Relaxed structures: P63/mmc PtSb(10-10) on I4/mcm CuAl2(110)

6 cells of PtSb(10-10) on 7 of CuAl2(110), with [1-210] along [1-10]; the film is strained by +1.8% and +1.3% in the plane and −1.6% along its normal. The learned potential PET-MAD placed the film on the substrate, for up to three pairs of terminations. DFT then relaxed up to 6 Å on each side of the interface, with the rest of the substrate held and the rest of the film rigid, and the same atoms of each slab alone.

The interface (84 Al, 42 Cu, 48 Pt and 48 Sb atoms), relaxed in r2SCAN+rVV10:
222
Lattice="0 8.4711 0 -16.7693 4.2355 0 0 0 38.4" pbc="T T F"
Al -4.795 2.121 6.631
Al -0.003 2.121 6.631
Al -11.981 6.357 6.631
Al -7.19 6.357 6.631
Al -2.399 6.357 6.631
Al -14.377 10.592 6.631
Al -9.586 10.592 6.631
Cu -15.572 4.237 7.07
Cu -13.175 4.236 7.067
Cu -10.781 4.238 7.07
Cu -8.384 4.236 7.067
Cu -5.989 4.237 7.07
Cu -3.593 4.236 7.067
Cu -1.198 4.237 7.07
Cu -15.571 8.471 7.067
Cu -13.176 8.473 7.07
Cu -10.78 8.471 7.067
Cu -8.385 8.473 7.07
Cu -5.988 8.471 7.067
Cu -3.594 8.473 7.07
Cu -1.197 8.471 7.067
Al -7.187 2.119 7.78
Al -2.396 2.119 7.78
Al -14.374 6.355 7.78
Al -9.583 6.355 7.78
Al -4.792 6.355 7.78
Al 0 6.355 7.78
Al -11.978 10.59 7.78
Al -0.001 0.754 9.172
Al -9.584 3.489 9.171
Al -4.793 3.489 9.171
Al -0.002 3.489 9.171
Al -11.979 4.99 9.172
Al -7.188 4.99 9.172
Al -2.397 4.99 9.172
Al -11.98 7.725 9.171
Al -7.188 7.725 9.171
Al -2.397 7.725 9.171
Al -14.375 9.226 9.172
Al -9.584 9.226 9.172
Al -4.792 9.226 9.172
Al -14.375 11.96 9.171
Al -7.186 2.118 10.506
Al -2.395 2.118 10.506
Al -14.373 6.354 10.506
Al -9.582 6.354 10.506
Al -4.791 6.354 10.506
Al 0 6.354 10.506
Al -11.978 10.589 10.506
Cu -15.572 4.236 11.258
Cu -13.176 4.236 11.258
Cu -10.78 4.236 11.258
Cu -8.385 4.236 11.258
Cu -5.989 4.236 11.258
Cu -3.593 4.236 11.258
Cu -1.198 4.236 11.258
Cu -15.572 8.471 11.258
Cu -13.176 8.471 11.258
Cu -10.78 8.471 11.258
Cu -8.385 8.471 11.258
Cu -5.989 8.471 11.258
Cu -3.593 8.471 11.258
Cu -1.198 8.471 11.258
Al -4.791 2.118 12.028
Al 0 2.118 12.028
Al -11.978 6.353 12.028
Al -7.187 6.353 12.028
Al -2.396 6.353 12.028
Al -14.374 10.589 12.028
Al -9.582 10.589 12.028
Al -11.983 3.435 13.345
Al -9.585 5.033 13.341
Al -2.388 0.771 13.362
Al -7.178 3.459 13.363
Al -2.387 3.46 13.39
Al -4.794 5.003 13.372
Al -0.004 4.976 13.415
Al -14.386 5.056 13.361
Al -14.381 7.744 13.425
Al -9.597 7.712 13.383
Al -4.796 7.688 13.367
Al -0.004 7.673 13.359
Al -11.987 9.214 13.413
Al -7.183 9.234 13.375
Al -4.822 2.1 14.708
Al -2.345 6.303 14.711
Al -16.757 6.381 14.725
Al -12.029 6.405 14.686
Al -7.171 6.354 14.696
Al -14.383 10.583 14.713
Al -9.653 10.556 14.726
Cu -15.553 4.211 15.426
Cu -13.214 4.211 15.445
Cu -8.398 4.222 15.43
Cu -10.816 4.271 15.41
Cu -3.588 8.457 15.437
Cu -6.02 4.245 15.538
Cu -3.61 4.199 15.46
Cu -8.392 8.477 15.452
Cu -5.988 8.473 15.547
Cu -1.166 8.491 15.498
Cu -1.203 4.204 15.61
Cu -15.572 8.529 15.582
Cu -13.196 8.524 15.619
Cu -10.809 8.46 15.59
Al -7.217 2.113 16.198
Al -4.806 6.329 16.177
Al -9.566 6.353 16.16
Al -2.391 2.068 16.312
Al -14.381 6.384 16.316
Al -16.74 10.625 16.343
Al -12.043 10.648 16.375
Al -9.636 3.246 17.305
Al -12.085 5.184 17.311
Al -2.435 7.392 17.299
Al -16.488 5.09 17.45
Al -4.832 3.251 17.454
Al -7.231 7.587 17.516
Al -2.554 4.654 17.744
Al -16.717 7.783 17.716
Al -9.515 9.023 17.687
Al -4.535 9.115 17.72
Al -7.63 4.999 17.762
Al -12.09 7.859 17.793
Al -14.366 9.394 17.817
Al -14.294 3.625 17.945
Sb -7.015 2.142 18.993
Sb -5.112 6.314 18.959
Sb -0.576 6.578 19.156
Sb -11.548 10.964 19.189
Sb -1.323 1.634 19.427
Pt -9.276 3.971 19.609
Pt -2.973 8.049 19.589
Pt -4.12 3.978 19.684
Sb -11.19 5.9 19.716
Pt -8.117 8.303 19.707
Pt -15.727 8.726 19.774
Pt -15.902 4.405 19.897
Pt -10.703 8.579 19.872
Pt -1.524 4.212 20.031
Pt -6.697 4.515 20.082
Pt -13.244 8.26 20.058
Pt -5.526 8.71 20.053
Pt -13.181 4.208 20.354
Sb -3.718 1.836 21.301
Sb -8.527 6.149 21.268
Sb -14.635 6.343 21.258
Sb -3.105 6.027 21.42
Sb -9.092 10.352 21.396
Sb -14.477 10.558 21.368
Sb -0.523 4.082 22.542
Sb -11.765 8.311 22.477
Sb -0.453 8.371 22.483
Sb -6.099 4.084 22.613
Sb -6.131 8.31 22.601
Sb -11.777 4.106 22.657
Pt -1.96 1.983 23.618
Pt -10.285 6.214 23.564
Pt -7.556 1.962 23.678
Pt -15.908 6.203 23.706
Pt -13.112 6.211 23.742
Pt -4.676 6.171 23.689
Pt -13.111 10.42 23.735
Pt -10.365 10.432 23.728
Pt -15.884 10.485 23.668
Pt -4.75 1.946 23.785
Pt -7.502 6.188 23.785
Pt -1.858 6.245 23.756
Sb -14.501 4.091 24.869
Sb -8.912 4.091 24.869
Sb -3.322 4.091 24.869
Sb -14.501 8.327 24.869
Sb -8.912 8.327 24.869
Sb -3.322 8.327 24.869
Sb -6.116 1.974 26.097
Sb -0.527 1.974 26.097
Sb -11.706 6.21 26.097
Sb -6.116 6.21 26.097
Sb -0.527 6.21 26.097
Sb -11.706 10.445 26.097
Pt -15.905 4.09 27.24
Pt -13.1 4.092 27.238
Pt -10.315 4.09 27.24
Pt -7.51 4.092 27.238
Pt -4.725 4.09 27.24
Pt -1.92 4.092 27.238
Pt -15.905 8.326 27.24
Pt -13.1 8.328 27.238
Pt -10.315 8.326 27.24
Pt -7.51 8.328 27.238
Pt -4.725 8.326 27.24
Pt -1.92 8.328 27.238
Sb -3.323 1.972 28.357
Sb -14.503 6.208 28.357
Sb -8.913 6.208 28.357
Sb -3.323 6.208 28.357
Sb -14.503 10.443 28.357
Sb -8.913 10.443 28.357
Sb -11.705 4.088 29.681
Sb -6.115 4.088 29.681
Sb -0.525 4.088 29.681
Sb -11.705 8.323 29.681
Sb -6.115 8.323 29.681
Sb -0.525 8.323 29.681
Pt -7.527 1.971 30.662
Pt -4.709 1.966 30.666
Pt -1.937 1.971 30.662
Pt -15.888 6.202 30.666
Pt -13.117 6.206 30.662
Pt -10.298 6.202 30.666
Pt -7.527 6.206 30.662
Pt -4.709 6.202 30.666
Pt -1.937 6.206 30.662
Pt -15.888 10.437 30.666
Pt -13.117 10.442 30.662
Pt -10.298 10.437 30.666
Sb -14.499 4.089 31.833
Sb -8.909 4.089 31.833
Sb -3.32 4.089 31.833
Sb -14.499 8.325 31.833
Sb -8.909 8.325 31.833
Sb -3.32 8.325 31.833

The strained slab of P63/mmc PtSb(10-10) alone (48 Pt and 48 Sb atoms), relaxed in r2SCAN+rVV10:
96
Lattice="0 8.4711 0 -16.7693 4.2355 0 0 0 25.92" pbc="T T F"
Sb -6.142 1.988 6.633
Sb -0.552 1.988 6.633
Sb -11.732 6.223 6.633
Sb -6.142 6.223 6.633
Sb -0.553 6.223 6.633
Sb -11.732 10.458 6.633
Pt -15.932 4.099 7.783
Pt -13.121 4.11 7.784
Pt -10.342 4.1 7.783
Pt -7.532 4.11 7.784
Pt -4.752 4.101 7.783
Pt -1.942 4.111 7.784
Pt -15.932 8.335 7.783
Pt -13.121 8.345 7.784
Pt -10.342 8.335 7.783
Pt -7.532 8.346 7.784
Pt -4.752 8.336 7.783
Pt -1.942 8.347 7.784
Sb -3.347 1.988 8.739
Sb -14.527 6.223 8.739
Sb -8.937 6.223 8.739
Sb -3.347 6.224 8.739
Sb -14.527 10.458 8.739
Sb -8.937 10.459 8.739
Sb -11.732 4.107 10.105
Sb -6.142 4.107 10.105
Sb -0.552 4.107 10.105
Sb -11.732 8.342 10.105
Sb -6.142 8.342 10.105
Sb -0.552 8.343 10.105
Pt -7.55 1.992 11.203
Pt -4.734 1.986 11.203
Pt -1.96 1.993 11.203
Pt -15.913 6.222 11.203
Pt -13.14 6.228 11.203
Pt -10.323 6.222 11.203
Pt -7.55 6.228 11.203
Pt -4.734 6.222 11.203
Pt -1.96 6.228 11.203
Pt -15.913 10.458 11.203
Pt -13.14 10.463 11.203
Pt -10.324 10.458 11.203
Sb -14.527 4.107 12.348
Sb -8.937 4.107 12.348
Sb -3.347 4.108 12.348
Sb -14.527 8.343 12.348
Sb -8.937 8.343 12.348
Sb -3.347 8.343 12.348
Sb -6.142 1.99 13.576
Sb -0.552 1.99 13.576
Sb -11.731 6.226 13.576
Sb -6.142 6.226 13.576
Sb -0.552 6.226 13.576
Sb -11.731 10.461 13.576
Pt -15.93 4.106 14.719
Pt -13.125 4.108 14.718
Pt -10.341 4.106 14.719
Pt -7.535 4.108 14.718
Pt -4.751 4.106 14.719
Pt -1.946 4.108 14.718
Pt -15.93 8.342 14.719
Pt -13.125 8.344 14.718
Pt -10.341 8.342 14.719
Pt -7.535 8.344 14.718
Pt -4.751 8.342 14.719
Pt -1.946 8.344 14.718
Sb -3.349 1.988 15.836
Sb -14.528 6.224 15.836
Sb -8.938 6.224 15.836
Sb -3.349 6.224 15.836
Sb -14.528 10.459 15.836
Sb -8.938 10.459 15.836
Sb -11.73 4.104 17.16
Sb -6.14 4.104 17.16
Sb -0.551 4.104 17.16
Sb -11.73 8.339 17.16
Sb -6.14 8.34 17.16
Sb -0.551 8.339 17.16
Pt -7.552 1.987 18.141
Pt -4.734 1.982 18.145
Pt -1.962 1.987 18.141
Pt -15.914 6.218 18.145
Pt -13.142 6.223 18.141
Pt -10.324 6.218 18.145
Pt -7.552 6.223 18.141
Pt -4.734 6.218 18.145
Pt -1.962 6.223 18.141
Pt -15.914 10.453 18.145
Pt -13.142 10.458 18.141
Pt -10.324 10.453 18.145
Sb -14.525 4.105 19.312
Sb -8.935 4.105 19.312
Sb -3.345 4.105 19.312
Sb -14.525 8.341 19.312
Sb -8.935 8.341 19.312
Sb -3.345 8.341 19.312

The interface (84 Al, 42 Cu, 48 Pt and 48 Sb atoms), relaxed in r2SCAN+rVV10:
222
Lattice="0 8.4711 0 -16.7693 4.2355 0 0 0 40.32" pbc="T T F"
Al -0.008 0.748 7.366
Al -9.588 3.498 7.364
Al -4.796 3.498 7.364
Al -0.005 3.498 7.364
Al -11.986 4.984 7.366
Al -7.195 4.984 7.366
Al -2.404 4.984 7.366
Al -11.983 7.733 7.364
Al -7.192 7.733 7.364
Al -2.401 7.733 7.364
Al -14.382 9.219 7.366
Al -9.591 9.219 7.366
Al -4.8 9.219 7.366
Al -14.379 11.969 7.364
Al -7.191 2.121 8.616
Al -2.4 2.121 8.616
Al -14.378 6.357 8.616
Al -9.587 6.357 8.616
Al -4.796 6.357 8.616
Al -0.004 6.357 8.616
Al -11.982 10.592 8.616
Cu -15.575 4.241 9.501
Cu -13.18 4.24 9.503
Cu -10.784 4.241 9.501
Cu -8.389 4.24 9.503
Cu -5.992 4.241 9.501
Cu -3.598 4.24 9.503
Cu -1.201 4.241 9.501
Cu -15.576 8.476 9.503
Cu -13.179 8.476 9.501
Cu -10.784 8.476 9.503
Cu -8.388 8.477 9.501
Cu -5.993 8.476 9.503
Cu -3.597 8.476 9.501
Cu -1.202 8.476 9.503
Al -4.797 2.123 10.204
Al -0.005 2.123 10.204
Al -11.983 6.359 10.204
Al -7.192 6.359 10.204
Al -2.401 6.359 10.204
Al -14.379 10.594 10.204
Al -9.588 10.594 10.204
Al -2.399 0.781 11.599
Al -11.98 3.469 11.597
Al -7.189 3.469 11.597
Al -2.398 3.469 11.597
Al -14.377 5.017 11.599
Al -9.586 5.017 11.599
Al -4.794 5.017 11.599
Al -0.003 5.017 11.599
Al -14.376 7.705 11.597
Al -9.585 7.705 11.597
Al -4.793 7.705 11.597
Al -0.002 7.705 11.597
Al -11.981 9.252 11.599
Al -7.19 9.252 11.599
Al -4.791 2.118 12.924
Al 0 2.118 12.924
Al -11.978 6.353 12.924
Al -7.187 6.353 12.924
Al -2.396 6.353 12.924
Al -14.374 10.589 12.924
Al -9.582 10.589 12.924
Cu -15.576 4.236 13.715
Cu -13.18 4.231 13.703
Cu -10.78 4.236 13.711
Cu -8.38 4.242 13.703
Cu -5.984 4.236 13.717
Cu -3.593 4.245 13.718
Cu -1.199 4.244 13.715
Cu -15.576 8.471 13.717
Cu -13.18 8.477 13.702
Cu -10.78 8.472 13.713
Cu -8.38 8.464 13.702
Cu -5.985 8.473 13.718
Cu -3.592 8.463 13.716
Cu -1.2 8.464 13.717
Al -7.188 2.119 14.472
Al -2.396 2.119 14.453
Al -14.372 6.354 14.474
Al -9.579 6.353 14.504
Al -4.797 6.355 14.515
Al -16.762 10.589 14.513
Al -11.981 10.59 14.501
Al -0.011 0.773 15.838
Al -9.558 3.458 15.801
Al -4.778 3.461 15.841
Al -0.007 3.466 15.839
Al -11.997 5.011 15.802
Al -7.179 5.005 15.829
Al -2.398 4.984 15.848
Al -11.994 7.698 15.802
Al -7.174 7.701 15.832
Al -2.39 7.72 15.848
Al -14.381 9.24 15.83
Al -9.561 9.241 15.803
Al -4.782 9.239 15.844
Al -14.375 11.934 15.826
Al -7.2 2.115 17.203
Al -2.391 2.115 17.188
Al -14.351 6.35 17.206
Al -9.561 6.351 17.244
Al -4.799 6.353 17.216
Al -16.754 10.584 17.215
Al -11.992 10.586 17.243
Cu -10.777 8.469 17.849
Cu -13.155 4.246 17.883
Cu -10.777 4.23 17.852
Cu -8.4 4.216 17.886
Cu -15.566 4.296 17.944
Cu -15.566 8.403 17.947
Cu -13.156 8.455 17.883
Cu -8.4 8.485 17.887
Cu -5.987 4.166 17.955
Cu -3.62 4.16 17.99
Cu -1.163 4.16 17.985
Cu -5.987 8.535 17.958
Cu -3.619 8.544 17.991
Cu -1.162 8.54 17.984
Al -2.395 6.35 18.354
Al -7.049 6.35 18.609
Al -14.51 10.584 18.622
Al -11.825 6.353 18.784
Al -9.727 10.582 18.799
Al -4.936 2.114 19.118
Al -16.596 6.351 19.114
Sb -13.545 4.243 20.375
Sb -7.95 4.206 20.371
Sb -2.372 4.217 20.352
Sb -13.551 8.448 20.374
Sb -7.95 8.479 20.373
Sb -2.362 8.471 20.353
Pt -6.5 2.104 21.323
Pt -15.004 6.348 21.32
Pt -6.546 6.345 21.281
Pt -12.124 6.35 21.334
Pt -14.957 10.579 21.282
Pt -9.379 10.575 21.338
Pt -3.762 2.107 21.427
Pt -0.972 2.11 21.431
Pt -9.366 6.344 21.519
Pt -3.766 6.342 21.479
Pt -0.965 6.344 21.487
Pt -12.135 10.577 21.517
Sb -16.331 4.213 22.508
Sb -10.75 4.226 22.527
Sb -5.17 4.24 22.507
Sb -5.166 8.443 22.507
Sb -16.335 8.478 22.509
Sb -10.75 8.46 22.527
Sb -7.946 2.105 23.772
Sb -2.367 2.107 23.833
Sb -13.554 6.344 23.77
Sb -7.925 6.341 23.786
Sb -2.367 6.342 23.809
Sb -13.573 10.579 23.787
Pt -14.947 4.242 24.892
Pt -12.15 4.222 24.905
Pt -9.35 4.227 24.906
Pt -6.554 4.207 24.892
Pt -3.767 4.23 24.911
Pt -0.967 4.218 24.915
Pt -14.949 8.453 24.892
Pt -12.15 8.46 24.91
Pt -9.35 8.46 24.909
Pt -6.551 8.466 24.892
Pt -3.765 8.467 24.914
Pt -0.965 8.454 24.911
Sb -5.16 2.107 26.065
Sb -16.34 6.342 26.065
Sb -10.75 6.342 26.065
Sb -5.16 6.342 26.065
Sb -16.34 10.578 26.065
Sb -10.75 10.578 26.065
Sb -13.545 4.224 27.294
Sb -7.955 4.224 27.294
Sb -2.365 4.224 27.294
Sb -13.545 8.46 27.294
Sb -7.955 8.46 27.294
Sb -2.365 8.46 27.294
Pt -6.564 2.105 28.437
Pt -3.759 2.107 28.435
Pt -0.974 2.105 28.437
Pt -14.938 6.343 28.435
Pt -12.154 6.341 28.437
Pt -9.349 6.343 28.435
Pt -6.564 6.341 28.437
Pt -3.759 6.343 28.435
Pt -0.974 6.341 28.437
Pt -14.938 10.578 28.435
Pt -12.154 10.576 28.437
Pt -9.349 10.578 28.435
Sb -16.341 4.223 29.554
Sb -10.752 4.223 29.554
Sb -5.162 4.223 29.554
Sb -16.341 8.458 29.554
Sb -10.752 8.458 29.554
Sb -5.162 8.458 29.554
Sb -7.954 2.103 30.878
Sb -2.364 2.103 30.878
Sb -13.544 6.339 30.878
Sb -7.954 6.338 30.878
Sb -2.364 6.338 30.878
Sb -13.544 10.574 30.878
Pt -14.955 4.221 31.859
Pt -12.137 4.216 31.863
Pt -9.366 4.221 31.859
Pt -6.547 4.216 31.863
Pt -3.776 4.221 31.859
Pt -0.958 4.216 31.863
Pt -14.955 8.457 31.859
Pt -12.137 8.452 31.863
Pt -9.366 8.457 31.859
Pt -6.547 8.452 31.863
Pt -3.776 8.457 31.859
Pt -0.958 8.452 31.863
Sb -5.159 2.104 33.03
Sb -16.338 6.34 33.03
Sb -10.748 6.34 33.03
Sb -5.159 6.34 33.03
Sb -16.338 10.575 33.03
Sb -10.748 10.575 33.03
